Relaxed crystal structures

Ta6V3Ni3C2 (Imm2), relaxed in r2SCAN:
{"group": "Imm2", "cell": {"a": 8.099, "b": 8.121, "c": 11.488}, "sites": [["Ta", "2a", 0, 0, 0], ["Ta", "2a", 0, 0, 0.3791], ["Ta", "2b", 0, 0.5, 0.1313], ["Ta", "2b", 0, 0.5, 0.7494], ["Ta", "8e", 0.1896, 0.1899, 0.1855], ["Ta", "8e", 0.1907, 0.3101, 0.9348], ["V", "4c", 0.2411, 0, 0.8114], ["V", "4d", 0, 0.2512, 0.5666], ["V", "4d", 0, 0.3388, 0.3554], ["Ni", "4c", 0.1596, 0, 0.6059], ["Ni", "4c", 0.3447, 0, 0.0153], ["Ni", "4d", 0, 0.1548, 0.7622], ["C", "4c", 0.2493, 0, 0.3097], ["C", "4d", 0, 0.2493, 0.0605]]}

Ta6Cr3Co3C2 (Imm2), relaxed in r2SCAN:
{"group": "Imm2", "cell": {"a": 8.034, "b": 8.097, "c": 11.412}, "sites": [["Ta", "2a", 0, 0, 0], ["Ta", "2a", 0, 0, 0.3891], ["Ta", "2b", 0, 0.5, 0.1382], ["Ta", "2b", 0, 0.5, 0.7487], ["Ta", "8e", 0.194, 0.1938, 0.195], ["Ta", "8e", 0.1931, 0.3067, 0.9444], ["Cr", "4c", 0.2524, 0, 0.819], ["Cr", "4d", 0, 0.2465, 0.571], ["Cr", "4d", 0, 0.3425, 0.3701], ["Co", "4c", 0.1622, 0, 0.6142], ["Co", "4c", 0.3391, 0, 0.0292], ["Co", "4d", 0, 0.1623, 0.7776], ["C", "4c", 0.2507, 0, 0.3195], ["C", "4d", 0, 0.2484, 0.07]]}

Ti2Ta2Ni2C (I-4m2), relaxed in r2SCAN:
{"group": "I-4m2", "cell": {"a": 8.135, "c": 11.438}, "sites": [["Ti", "8g", 0.1842, 0.1842, 0], ["Ti", "8i", 0.2524, 0, 0.3741], ["Ta", "4e", 0, 0, 0.1862], ["Ta", "4f", 0, 0.5, 0.0666], ["Ta", "8h", 0.183, 0.683, 0.25], ["Ni", "8i", 0.158, 0, 0.5798], ["Ni", "8i", 0.324, 0, 0.1612], ["C", "8i", 0.2487, 0, 0.8777]]}
